Relaxed surfaces of PbTi2O6 (Pbcn)

Miller indices refer to the conventional cell with roughly a = 14.1 Å, b = 5.7 Å, c = 5.1 Å. A slab's termination, or an adsorbate's site, needn't be the most stable one. Unless it was free, the lattice is the bulk crystal's, which may come from another functional.

A (311) slab (96 O, 16 Pb and 32 Ti atoms), relaxed in r2SCAN+rVV10:
144
Lattice="7.5791 0 0 2.5297 18.049 0 0 0 26.2071" pbc="T T F"
O 9.612 14.535 7.318
O 2.78 2.58 7.466
O 4.187 4.934 7.703
O 6.056 8.434 7.751
O 7.566 1.792 7.947
O 3.305 7.904 7.927
O 7.051 10.876 7.943
O 6.379 13.671 7.871
O 2.961 17.156 7.889
O 1.012 4.55 8.328
O 7.778 16.911 8.302
Ti 4.257 3.184 8.393
Ti 6.774 0.183 8.471
Pb 2.56 6.049 8.484
O 8.225 7.277 8.493
Ti 5.759 12.087 8.521
Pb 3.658 15.178 8.472
O 4.864 1.278 8.59
Ti 7.499 9.255 8.619
O 4.32 10.569 8.559
Pb 8.008 14.769 8.641
Ti 1.394 2.653 8.651
O 3.958 12.983 8.686
Pb 6.775 5.808 8.877
Ti 4.624 8.679 8.854
Ti 2.731 11.566 9.2
O 5.379 16.142 9.217
Ti 6.308 17.897 9.155
O 5.988 3.9 9.283
O 1.682 9.952 9.404
O 2.171 0.831 9.534
O 8.847 12.751 9.454
O 5.128 6.863 9.719
O 3.123 3.422 9.776
O 6.463 9.232 10.11
O 2.224 15.382 10.079
O 7.013 0.22 10.329
O 6.127 12.159 10.313
O 0.757 2.601 10.602
O 2.679 6.112 10.638
O 7.184 14.736 10.706
O 3.715 8.613 10.771
O 7.56 5.611 10.945
O 6.81 17.554 10.878
O 3.111 11.41 10.968
Ti 1.244 0.754 11.196
Ti 2.265 9.558 11.344
O 4.465 14.505 11.312
Ti 5.837 15.834 11.347
Pb 6.716 3.67 11.391
Pb 8.008 12.736 11.419
O 5.227 2.122 11.497
Ti 4.427 6.795 11.487
O 8.571 8.17 11.608
O 4.073 16.955 11.577
O 4.896 4.974 11.753
Ti 2.735 15.541 11.805
Ti 5.821 0.373 11.852
Pb 3.419 3.435 11.852
O 8.16 10.647 11.852
Pb 4.734 12.508 11.893
Ti 1.353 6.334 11.977
Ti 6.822 9.266 11.958
O 2.594 1.5 12.281
O 2.037 13.758 12.317
O 5.827 7.621 12.397
O 5.431 10.447 12.423
O 8.883 16.527 12.508
O 1.769 4.475 12.639
O 7.442 0.996 12.667
O 3.113 6.851 13.032
O 6.558 13.035 12.99
O 2.711 9.73 13.217
O 6.156 15.913 13.175
O 6.877 3.719 13.54
O 4.97 0.24 13.568
O 7.965 6.237 13.699
O 3.838 12.318 13.784
O 3.442 15.143 13.81
O 4.145 3.216 13.926
O 7.232 9.006 13.89
Ti 2.446 13.499 14.249
Ti 7.916 16.43 14.23
Pb 4.535 10.256 14.314
Pb 3.32 1.28 14.355
Ti 0.918 4.342 14.355
Ti 6.534 7.223 14.402
O 8.688 12.117 14.355
O 4.373 17.791 14.454
O 5.196 5.809 14.63
O 8.277 14.594 14.599
O 1.512 2.594 14.71
Ti 4.842 15.97 14.72
Pb 7.602 1.045 14.816
Pb 8.84 10.029 14.788
Ti 3.432 6.93 14.86
O 4.804 8.259 14.896
Ti 7.004 13.207 14.863
Ti 5.496 3.962 15.011
O 6.158 11.354 15.239
O 2.458 5.21 15.329
O 9.288 17.153 15.262
O 5.554 14.151 15.436
O 2.085 8.028 15.501
O 5.982 2.115 15.605
O 6.589 16.653 15.569
O 7.305 4.495 15.879
O 3.141 10.605 15.894
O 7.045 7.382 16.128
O 2.806 13.532 16.097
O 3.617 1.294 16.431
O 4.141 15.901 16.489
O 4.568 3.884 16.673
O 8.001 10.013 16.753
O 7.586 12.812 16.803
O 0.752 0.816 16.924
O 3.89 6.622 16.99
Ti 6.538 11.199 17.008
Ti 2.961 4.868 17.052
Pb 2.494 16.956 17.33
Ti 4.644 14.086 17.353
O 5.311 9.781 17.521
Ti 5.346 2.063 17.556
O 1.876 3.437 17.617
Pb 1.261 7.996 17.566
O 4.949 12.196 17.648
Ti 9.349 13.509 17.588
Ti 7.544 4.532 17.736
Pb 5.611 7.586 17.736
Ti 3.51 10.677 17.686
O 8.623 15.488 17.714
Pb 6.709 16.715 17.723
Ti 2.482 1.531 17.814
O 5.727 0.165 17.879
O 1.491 5.853 17.905
O 6.752 2.923 18.26
O 6.308 5.609 18.318
O 2.89 9.094 18.336
O 2.218 11.888 18.264
O 5.963 14.86 18.28
O 3.213 14.33 18.456
O 5.082 17.83 18.504
O 3.96 2.135 18.741
O 7.236 8.229 18.889

A (110) slab (48 O, 8 Pb and 16 Ti atoms), relaxed in r2SCAN+rVV10:
72
Lattice="5.0536 0 0 0 15.1661 0 0 0 24.8772" pbc="T T F"
O 4.858 6.86 7.309
O 2.722 14.443 7.309
O 1.986 1.902 8.071
O 0.541 9.485 8.071
O 2.789 4.574 8.153
O 4.791 12.157 8.153
Ti 3.349 0.713 8.279
Ti 4.231 8.296 8.279
Pb 1.285 5.942 8.43
Pb 1.242 13.525 8.43
O 0.079 0.078 8.684
O 2.448 7.661 8.684
O 4.408 2.41 9.108
O 3.172 9.993 9.108
Ti 1.013 1.65 9.622
Ti 1.514 9.233 9.622
Ti 3.481 3.935 9.71
Ti 4.1 11.518 9.71
O 0.014 5.034 9.825
O 2.513 12.617 9.825
O 2.585 0.274 9.872
O 4.995 7.857 9.872
O 1.866 3.112 10.477
O 0.66 10.695 10.477
O 2.534 5.499 10.689
O 5.046 13.082 10.689
O 0.367 0.87 11.343
O 2.16 8.453 11.343
Pb 3.739 7.081 11.505
Pb 3.841 14.664 11.505
Ti 1.023 4.577 11.612
Ti 1.503 12.16 11.612
O 4.385 3.647 11.743
O 3.196 11.23 11.743
O 0.425 6.233 12.291
O 2.102 13.816 12.291
O 2.951 1.35 12.587
O 4.629 8.933 12.587
O 1.858 3.936 13.134
O 0.669 11.519 13.134
Ti 3.55 3.006 13.265
Ti 4.03 10.59 13.265
Pb 1.213 0.502 13.372
Pb 1.314 8.085 13.372
O 2.894 6.714 13.534
O 4.686 14.297 13.534
O 0.007 2.084 14.188
O 2.519 9.667 14.188
O 4.393 4.471 14.4
O 3.187 12.054 14.4
O 0.058 7.309 15.006
O 2.469 14.892 15.006
O 2.541 2.549 15.052
O 5.04 10.133 15.052
Ti 0.954 3.648 15.168
Ti 1.573 11.231 15.168
Ti 3.54 5.934 15.255
Ti 4.041 13.517 15.255
O 1.882 5.173 15.769
O 0.645 12.756 15.769
O 2.606 7.505 16.193
O 4.975 15.088 16.193
Pb 3.811 1.641 16.447
Pb 3.769 9.224 16.447
Ti 0.823 6.87 16.598
Ti 1.704 14.453 16.598
O 0.263 3.009 16.724
O 2.264 10.592 16.724
O 4.512 5.681 16.806
O 3.068 13.265 16.806
O 2.331 0.723 17.568
O 0.195 8.307 17.568

A (021) slab (120 O, 20 Pb and 40 Ti atoms), relaxed in r2SCAN+rVV10:
180
Lattice="11.5784 0 0 0 14.075 0 0 0 26.3659" pbc="T T F"
O 2.332 0.641 7.056
O 8.122 6.397 7.056
O 5.231 1.208 7.344
O 10.733 1.591 7.346
O 4.944 5.446 7.346
O 11.02 5.829 7.344
O 2.332 10.317 7.388
O 5.189 10.446 7.429
O 10.978 10.667 7.429
O 8.121 10.796 7.388
O 7.97 1.817 7.464
O 2.181 5.22 7.464
Pb 0.568 0.147 7.93
Pb 6.357 6.89 7.93
Ti 6.381 2.274 8.228
Ti 0.592 4.764 8.228
Ti 0.788 9.719 8.176
Ti 6.577 11.394 8.176
Ti 3.791 9.637 8.343
Ti 9.581 11.475 8.343
Ti 9.481 2.309 8.432
Ti 3.692 4.728 8.432
Pb 3.86 0.063 8.451
Pb 9.649 6.975 8.451
O 2.232 8.344 8.673
O 8.021 12.769 8.673
O 5.01 8.141 8.905
O 10.799 12.971 8.905
O 7.958 8.273 9.042
O 11.132 8.387 9.032
O 5.343 12.726 9.032
O 2.169 12.84 9.042
O 2.08 3.443 9.111
O 4.954 3.362 9.139
O 7.87 3.595 9.111
O 10.743 3.676 9.139
O 6.311 1.357 9.837
O 0.522 5.681 9.837
O 0.73 1.144 9.853
O 9.421 1.17 9.868
O 3.632 5.867 9.868
O 6.519 5.893 9.853
O 0.796 10.491 9.867
O 9.492 10.477 9.867
O 3.703 10.636 9.867
O 6.585 10.621 9.867
O 3.514 1.293 10.179
O 9.303 5.745 10.179
Pb 1.968 7.157 10.342
Pb 7.757 13.956 10.342
Ti 7.941 9.358 10.48
Ti 2.151 11.755 10.48
Ti 1.968 2.415 10.552
Ti 7.757 4.622 10.552
Ti 5.018 2.481 10.906
Ti 10.808 4.556 10.906
Ti 10.984 9.459 10.892
Ti 5.194 11.653 10.892
Pb 5.199 7.042 11.034
Pb 10.988 14.071 11.034
O 9.453 8.413 11.298
O 3.664 12.7 11.298
O 3.532 8.263 11.471
O 9.321 12.85 11.471
O 0.561 3.407 11.595
O 3.468 3.412 11.587
O 6.35 3.63 11.595
O 9.258 3.626 11.587
O 0.636 8.254 11.586
O 6.732 8.4 11.584
O 0.943 12.713 11.584
O 6.425 12.859 11.586
O 7.91 1.136 12.271
O 1.782 1.333 12.35
O 7.571 5.705 12.35
O 2.121 5.901 12.271
O 7.983 10.442 12.342
O 5.092 10.461 12.304
O 2.194 10.67 12.342
O 10.881 10.652 12.304
O 5.074 1.175 12.356
O 10.863 5.863 12.356
O 10.654 1.36 12.628
O 4.865 5.678 12.628
Pb 3.35 0.037 12.869
Pb 9.139 7.001 12.869
Ti 9.068 2.389 13.01
Ti 3.279 4.649 13.01
Ti 3.491 9.484 12.966
Ti 9.28 11.628 12.966
Ti 0.643 2.447 13.4
Ti 6.432 4.591 13.4
Ti 6.644 9.426 13.356
Ti 0.854 11.686 13.356
Pb 0.783 7.074 13.497
Pb 6.572 14.038 13.497
O 5.057 8.397 13.737
O 10.847 12.715 13.737
O 7.729 3.405 14.023
O 1.94 3.633 14.023
O 10.638 8.212 14.01
O 2.351 8.37 14.016
O 8.14 12.742 14.016
O 4.849 12.9 14.01
O 10.62 3.423 14.062
O 4.83 3.614 14.062
O 7.802 8.174 14.095
O 2.012 12.939 14.095
O 3.497 1.216 14.779
O 8.98 1.362 14.782
O 3.191 5.675 14.782
O 9.286 5.821 14.779
O 0.665 10.449 14.779
O 3.572 10.445 14.77
O 6.454 10.663 14.779
O 9.361 10.668 14.77
O 0.601 1.226 14.895
O 6.39 5.812 14.895
O 6.258 1.375 15.068
O 0.469 5.662 15.068
Pb 10.512 0.004 15.332
Pb 4.723 7.033 15.332
Ti 4.728 2.422 15.474
Ti 10.517 4.616 15.474
Ti 10.693 9.519 15.46
Ti 4.904 11.594 15.46
Ti 2.166 9.453 15.814
Ti 7.955 11.66 15.814
Ti 7.771 2.32 15.886
Ti 1.982 4.717 15.886
Pb 2.165 0.119 16.023
Pb 7.954 6.918 16.023
O 0.619 8.33 16.187
O 6.408 12.782 16.187
O 6.22 3.439 16.499
O 3.337 3.454 16.499
O 0.43 3.598 16.499
O 9.126 3.584 16.499
O 3.403 8.182 16.513
O 6.291 8.208 16.498
O 9.401 8.394 16.529
O 3.612 12.719 16.529
O 0.501 12.905 16.498
O 9.192 12.931 16.513
O 10.757 10.399 17.227
O 4.968 10.713 17.227
O 7.754 1.235 17.324
O 4.579 1.349 17.334
O 10.369 5.688 17.334
O 1.964 5.802 17.324
O 2.053 10.48 17.255
O 7.842 10.632 17.255
O 10.701 1.104 17.461
O 4.912 5.934 17.461
O 1.901 1.307 17.693
O 7.691 5.731 17.693
Pb 0.273 7.1 17.915
Ti 6.231 9.347 17.933
Ti 0.441 11.766 17.933
Pb 6.062 14.013 17.915
Ti 0.342 2.6 18.023
Ti 6.131 4.438 18.023
Ti 9.331 9.311 18.138
Ti 3.542 11.801 18.138
Ti 3.345 2.681 18.19
Ti 9.134 4.356 18.19
Pb 3.565 7.185 18.436
Pb 9.354 13.928 18.436
O 10.523 3.408 18.937
O 4.734 3.629 18.937
O 7.741 8.855 18.902
O 1.952 12.258 18.902
O 1.801 3.279 18.978
O 7.59 3.758 18.978
O 10.481 8.246 19.022
O 4.979 8.629 19.02
O 10.768 12.484 19.02
O 4.692 12.867 19.022
O 1.801 7.678 19.31
O 7.59 13.434 19.31

A (310) slab (72 O, 12 Pb and 24 Ti atoms), relaxed in r2SCAN+rVV10:
108
Lattice="5.0536 0 0 0 22.0283 0 0 0 24.5511" pbc="T T F"
O 0.364 0.124 7.306
O 2.163 11.138 7.306
O 2.086 3.9 7.501
O 0.44 14.915 7.501
O 0.11 7.457 7.661
O 2.417 18.471 7.661
O 2.934 1.259 8.078
Pb 3.743 10.166 8.069
O 4.646 12.273 8.078
Pb 3.837 21.181 8.069
O 4.488 4.848 8.204
O 2.737 8.242 8.161
O 3.092 15.862 8.204
O 4.844 19.256 8.161
Ti 3.493 3.051 8.268
Ti 4.087 14.066 8.268
Ti 3.788 6.612 8.481
Ti 3.792 17.626 8.481
O 0.194 2.615 9.003
Ti 1.11 4.372 9.012
O 0.439 9.697 9.033
O 2.332 13.629 9.003
Ti 1.417 15.386 9.012
O 2.087 20.711 9.033
O 1.965 6.086 9.097
Ti 1.159 7.883 9.143
O 0.562 17.1 9.097
Ti 1.368 18.897 9.143
Pb 1.214 0.778 9.246
Pb 1.313 11.792 9.246
O 2.696 3.383 9.859
O 4.884 14.397 9.859
O 2.964 10.692 10.042
O 4.616 21.706 10.042
O 4.529 7.128 10.05
O 3.051 18.142 10.05
O 0.426 4.562 10.893
O 2.101 15.576 10.893
O 1.968 8.142 11.015
O 0.558 19.156 11.015
O 2.331 0.846 11.112
O 0.196 11.861 11.112
Pb 3.843 3.508 11.696
Pb 3.737 14.522 11.696
O 4.885 1.676 11.792
O 2.996 5.617 11.82
Ti 3.58 7.402 11.767
Ti 3.642 10.934 11.802
O 2.695 12.69 11.792
O 4.584 16.631 11.82
Ti 4 18.416 11.767
Ti 3.939 21.948 11.802
O 4.503 9.243 11.884
O 3.077 20.257 11.884
O 2.058 3.073 12.731
Ti 1.115 8.77 12.749
O 1.977 10.461 12.667
O 0.469 14.087 12.731
Ti 1.412 19.784 12.749
O 0.55 21.476 12.667
Ti 1.473 1.288 12.784
O 0.168 7.014 12.759
Ti 1.053 12.302 12.784
O 2.359 18.028 12.759
Pb 1.211 5.182 12.855
Pb 1.316 16.196 12.855
O 2.722 7.844 13.44
O 4.858 18.858 13.44
O 3.085 0.548 13.536
O 4.495 11.562 13.536
O 4.628 4.128 13.658
O 2.953 15.142 13.658
O 0.524 1.562 14.501
O 0.437 9.012 14.509
O 2.002 12.576 14.501
O 2.089 20.026 14.509
O 2.357 5.307 14.692
O 0.169 16.321 14.692
Pb 3.84 7.912 15.305
Pb 3.74 18.926 15.305
Ti 3.895 0.807 15.408
Ti 3.686 11.821 15.408
O 3.089 2.604 15.454
Ti 3.944 4.318 15.54
O 4.859 6.075 15.548
O 2.966 10.007 15.518
O 4.491 13.618 15.454
Ti 3.637 15.332 15.54
O 2.721 17.089 15.548
O 4.614 21.021 15.518
Ti 1.265 2.078 16.071
Ti 1.262 13.092 16.071
O 0.566 3.842 16.347
Ti 1.561 5.639 16.283
O 1.961 14.856 16.347
Ti 0.966 16.653 16.283
O 2.317 0.448 16.39
O 0.21 11.462 16.39
O 2.119 7.431 16.473
Pb 1.216 9.538 16.482
O 0.407 18.445 16.473
Pb 1.311 20.552 16.482
O 4.944 1.233 16.89
O 2.636 12.248 16.89
O 2.967 4.79 17.05
O 4.613 15.804 17.05
O 4.69 8.566 17.245
O 2.891 19.58 17.245

A (010) slab (48 O, 8 Pb and 16 Ti atoms), relaxed in r2SCAN+rVV10:
72
Lattice="5.0536 0 0 0 14.075 0 0 0 24.9909" pbc="T T F"
O 2.522 5.716 7.319
O 0.005 8.359 7.319
O 2.791 1.303 7.428
O 4.789 12.772 7.428
O 4.776 3.581 7.561
O 2.804 10.494 7.561
Pb 1.263 0 8.061
Ti 1.214 4.651 8.06
Ti 1.313 9.424 8.06
Pb 3.79 7.038 8.439
Ti 3.72 2.449 8.577
Ti 3.86 11.626 8.577
O 2.097 3.458 9.065
O 0.39 5.871 9.114
O 2.137 8.204 9.114
O 0.43 10.617 9.065
O 0.134 1.356 9.163
O 2.393 12.719 9.163
O 2.681 1.334 10.143
O 4.899 12.741 10.143
O 2.955 5.853 10.287
O 4.625 8.222 10.287
O 4.545 3.413 10.366
O 3.035 10.662 10.366
Ti 1.161 2.396 10.674
Ti 1.365 11.679 10.674
Pb 1.263 7.038 10.889
Pb 3.79 0 11.332
Ti 3.657 4.6 11.486
Ti 3.923 9.475 11.486
O 1.986 3.61 11.813
O 0.54 10.465 11.813
O 0.47 1.172 11.874
O 2.057 12.903 11.874
O 0.125 5.681 12.022
O 2.402 8.394 12.022
O 2.652 5.681 12.969
O 4.929 8.394 12.969
O 2.996 1.172 13.117
O 4.584 12.903 13.117
O 4.513 3.61 13.178
O 3.067 10.465 13.178
Ti 1.13 4.6 13.505
Ti 1.397 9.475 13.505
Pb 1.263 0 13.659
Pb 3.79 7.038 14.102
Ti 3.688 2.396 14.317
Ti 3.892 11.679 14.317
O 2.019 3.413 14.625
O 0.508 10.662 14.625
O 0.428 5.853 14.704
O 2.099 8.222 14.704
O 0.154 1.334 14.848
O 2.373 12.741 14.848
O 2.661 1.356 15.827
O 4.92 12.719 15.827
O 4.624 3.458 15.926
O 2.916 5.871 15.877
O 4.664 8.204 15.877
O 2.956 10.617 15.926
Ti 1.194 2.449 16.414
Ti 1.333 11.626 16.414
Pb 1.263 7.038 16.552
Pb 3.79 0 16.93
Ti 3.741 4.651 16.931
Ti 3.839 9.424 16.931
O 2.249 3.581 17.43
O 0.277 10.494 17.43
O 0.265 1.303 17.563
O 2.262 12.772 17.563
O 5.049 5.716 17.672
O 2.531 8.359 17.672

A (021) slab (120 O, 20 Pb and 40 Ti atoms), relaxed in r2SCAN+rVV10:
180
Lattice="11.5784 0 0 0 14.075 0 0 0 27.9212" pbc="T T F"
O 0.121 2.786 7.871
O 5.91 4.252 7.871
O 10.976 8.367 7.933
O 5.186 12.746 7.933
O 10.508 2.017 8.011
O 4.719 5.02 8.011
O 5.444 10.104 8.1
O 11.234 11.008 8.1
O 4.771 1.624 8.192
O 7.735 1.883 8.242
O 1.946 5.154 8.242
O 10.56 5.413 8.192
O 2.382 9.263 8.422
O 8.172 11.85 8.422
Pb 0.602 0.207 8.472
Pb 6.391 6.831 8.472
Ti 0.568 9.491 8.715
Ti 6.358 11.622 8.715
Ti 6.147 2.627 8.858
Ti 0.358 4.41 8.858
Ti 4.084 9.507 9.119
Ti 9.874 11.606 9.119
Ti 9.126 2.404 9.314
Ti 3.337 4.633 9.314
Pb 10.068 7.052 9.371
Pb 4.279 14.06 9.371
O 8.188 8.187 9.625
O 2.399 12.925 9.625
O 4.89 7.989 9.73
O 10.679 13.124 9.73
O 2.025 3.386 9.941
O 7.814 3.652 9.941
O 4.782 3.529 10.129
O 10.571 3.509 10.129
O 0.18 8.185 10.226
O 5.969 12.928 10.226
O 9.701 10.37 10.464
O 0.883 10.501 10.532
O 6.672 10.611 10.532
O 3.912 10.742 10.464
O 0.649 1.149 10.557
O 9.157 1.091 10.612
O 6.162 1.516 10.564
O 0.373 5.521 10.564
O 3.368 5.946 10.612
O 6.438 5.888 10.557
O 3.475 1.235 11.037
O 9.264 5.803 11.037
Ti 7.99 9.331 11.056
Ti 2.201 11.782 11.056
Pb 7.484 0.048 11.367
Ti 1.891 2.291 11.38
Ti 7.68 4.747 11.38
Pb 1.695 6.989 11.367
Ti 4.998 2.58 11.738
Ti 10.788 4.457 11.738
Ti 11.171 9.546 11.708
Ti 5.382 11.566 11.708
Pb 5.132 7.042 11.777
Pb 10.922 14.071 11.777
O 9.575 8.474 11.942
O 3.786 12.638 11.942
O 3.421 8.252 12.164
O 6.797 8.388 12.189
O 1.007 12.724 12.189
O 9.211 12.86 12.164
O 0.556 3.356 12.44
O 6.345 3.681 12.44
O 3.381 3.401 12.488
O 9.171 3.637 12.488
O 0.677 8.343 12.662
O 6.466 12.77 12.662
O 8.046 10.445 13.016
O 2.257 10.668 13.016
O 5.159 1.155 13.103
O 1.706 1.262 13.106
O 7.495 5.776 13.106
O 10.948 5.883 13.103
O 5.119 10.352 13.051
O 10.908 10.761 13.051
O 7.83 1.149 13.221
O 2.041 5.888 13.221
Pb 3.409 0.028 13.408
O 10.6 1.315 13.435
O 4.811 5.722 13.435
Pb 9.199 7.01 13.408
Ti 3.464 9.441 13.693
Ti 9.253 11.671 13.693
Ti 9.029 2.401 13.881
Ti 3.24 4.636 13.881
Ti 6.683 9.439 14.04
Ti 0.894 11.674 14.04
Ti 0.669 2.404 14.228
Ti 6.458 4.634 14.228
Pb 0.724 7.065 14.514
O 5.111 8.353 14.486
O 10.901 12.76 14.486
Pb 6.513 14.047 14.514
O 7.882 8.187 14.7
O 2.092 12.926 14.7
O 10.553 8.192 14.818
O 2.427 8.299 14.815
O 8.217 12.813 14.815
O 4.764 12.92 14.818
O 10.593 3.314 14.871
O 7.666 3.407 14.905
O 1.877 3.631 14.905
O 4.803 3.723 14.871
O 3.456 1.305 15.259
O 9.245 5.732 15.259
O 0.752 10.438 15.433
O 6.541 10.674 15.433
O 3.577 10.394 15.481
O 9.367 10.719 15.481
O 8.915 1.351 15.732
O 3.126 5.687 15.732
O 0.712 1.215 15.757
O 6.501 5.823 15.757
O 6.137 1.437 15.979
O 0.348 5.601 15.979
Pb 10.579 0.004 16.144
Pb 4.79 7.033 16.144
Ti 4.541 2.509 16.214
Ti 10.33 4.529 16.214
Ti 10.713 9.618 16.183
Ti 4.924 11.495 16.183
Ti 2.243 9.328 16.541
Ti 8.032 11.784 16.541
Pb 8.228 7.086 16.554
Pb 2.438 14.027 16.554
Ti 7.722 2.293 16.865
Ti 1.933 4.744 16.865
O 0.659 8.272 16.884
O 6.448 12.84 16.884
O 6.555 8.129 17.309
O 0.766 12.984 17.309
O 3.25 3.464 17.389
O 9.04 3.574 17.389
O 3.485 8.187 17.364
O 9.55 8.554 17.357
O 3.761 12.559 17.357
O 9.274 12.926 17.364
O 6.01 3.333 17.457
O 0.221 3.705 17.457
O 3.953 1.147 17.695
O 9.742 5.891 17.695
O 5.14 10.546 17.792
O 10.929 10.566 17.792
O 2.109 10.423 17.98
O 7.898 10.69 17.98
O 10.821 0.951 18.191
O 5.032 6.086 18.191
O 7.524 1.15 18.296
O 1.735 5.888 18.296
Pb 5.644 0.015 18.55
Pb 11.433 7.023 18.55
Ti 6.586 9.442 18.607
Ti 0.796 11.671 18.607
Ti 0.049 2.469 18.802
Ti 5.838 4.568 18.802
Ti 9.565 9.665 19.063
Ti 3.775 11.448 19.063
Ti 3.565 2.453 19.207
Ti 9.354 4.584 19.207
Pb 3.531 7.244 19.449
Pb 9.321 13.868 19.449
O 1.751 2.225 19.499
O 7.54 4.813 19.499
O 10.941 8.662 19.729
O 7.976 8.921 19.679
O 2.187 12.192 19.679
O 5.152 12.451 19.729
O 10.267 3.067 19.821
O 4.478 3.971 19.821
O 5.203 9.055 19.91
O 10.993 12.058 19.91
O 4.736 1.329 19.988
O 10.525 5.708 19.988
O 4.013 9.824 20.05
O 9.802 11.289 20.05

A (010) slab (48 O, 8 Pb and 16 Ti atoms), relaxed in r2SCAN+rVV10:
72
Lattice="5.0536 0 0 0 14.075 0 0 0 27.5428" pbc="T T F"
O 2.752 1.271 7.272
O 4.828 12.805 7.272
Pb 1.263 0 7.887
Ti 3.35 2.23 8.765
Ti 4.23 11.845 8.765
O 0.084 1.447 8.873
O 2.443 12.628 8.873
O 1.978 3.384 9.011
O 0.549 10.691 9.011
O 2.569 1.197 10.037
O 5.012 12.878 10.037
O 2.729 5.852 10.104
O 4.851 8.223 10.104
O 4.389 3.442 10.155
O 3.191 10.633 10.155
Ti 0.992 2.537 10.352
Ti 1.535 11.538 10.352
Pb 1.263 7.038 10.991
Ti 3.441 4.68 11.255
Ti 4.139 9.395 11.255
Pb 3.79 0 11.406
O 0.397 1.203 11.701
O 1.844 3.607 11.684
O 0.683 10.468 11.684
O 2.13 12.872 11.701
O 5.028 5.624 11.801
O 2.553 8.451 11.801
O 2.515 5.757 12.788
O 0.011 8.318 12.788
O 2.902 1.214 13.049
O 4.679 12.861 13.049
O 4.37 3.619 13.063
O 3.21 10.456 13.063
Ti 1.015 4.514 13.268
Ti 1.512 9.561 13.268
Pb 1.263 0 13.532
Pb 3.79 7.038 14.011
Ti 3.541 2.523 14.274
Ti 4.039 11.552 14.274
O 1.843 3.418 14.48
O 0.375 5.824 14.494
O 2.152 8.251 14.494
O 0.684 10.657 14.48
O 5.042 1.28 14.755
O 2.538 12.795 14.755
O 2.501 1.414 15.742
O 0.026 12.661 15.742
O 2.923 5.835 15.841
O 4.657 8.24 15.841
O 4.371 3.431 15.859
O 3.21 10.644 15.859
Pb 1.263 7.038 16.137
Ti 0.915 2.358 16.288
Ti 1.612 11.717 16.288
Pb 3.79 0 16.552
Ti 3.519 4.5 17.191
Ti 4.062 9.575 17.191
O 0.202 1.185 17.438
O 1.862 3.596 17.388
O 0.665 10.479 17.388
O 2.325 12.89 17.438
O 0.042 5.841 17.506
O 2.485 8.234 17.506
O 4.504 3.653 18.532
O 3.076 10.422 18.532
O 2.611 5.591 18.67
O 4.97 8.484 18.67
Ti 0.823 4.807 18.778
Ti 1.704 9.268 18.778
Pb 3.79 7.038 19.656
O 0.225 5.767 20.27
O 2.302 8.308 20.27

A (100) slab (24 O, 4 Pb and 8 Ti atoms), relaxed in r2SCAN+rVV10:
36
Lattice="5.0536 0 0 0 5.6484 0 0 0 28.5613" pbc="T T F"
O 2.006 2.328 7.355
O 4.533 3.32 7.355
Ti 3.462 2.168 8.372
Ti 0.935 3.481 8.372
O 2.99 0.629 9.488
O 0.165 2.259 9.492
O 2.691 3.39 9.492
O 0.463 5.02 9.488
Pb 1.336 1.03 10.764
Pb 3.862 4.618 10.764
O 4.637 0.674 11.942
O 2.111 4.974 11.942
O 2.372 2.288 12.132
O 4.899 3.361 12.132
Ti 3.936 1.906 13.187
Ti 1.409 3.743 13.187
O 0.58 2.119 14.179
O 3.107 3.53 14.179
O 3.107 0.706 14.383
O 0.58 4.943 14.383
Ti 1.409 0.919 15.374
Ti 3.936 4.73 15.374
O 4.899 0.537 16.43
O 2.372 5.112 16.43
O 2.111 2.15 16.62
O 4.637 3.499 16.62
Pb 3.862 1.794 17.798
Pb 1.336 3.855 17.798
O 2.691 0.565 19.07
O 0.463 2.196 19.073
O 2.99 3.453 19.073
O 0.165 5.083 19.07
Ti 0.935 0.656 20.189
Ti 3.462 4.992 20.189
O 4.533 0.496 21.207
O 2.006 5.153 21.207
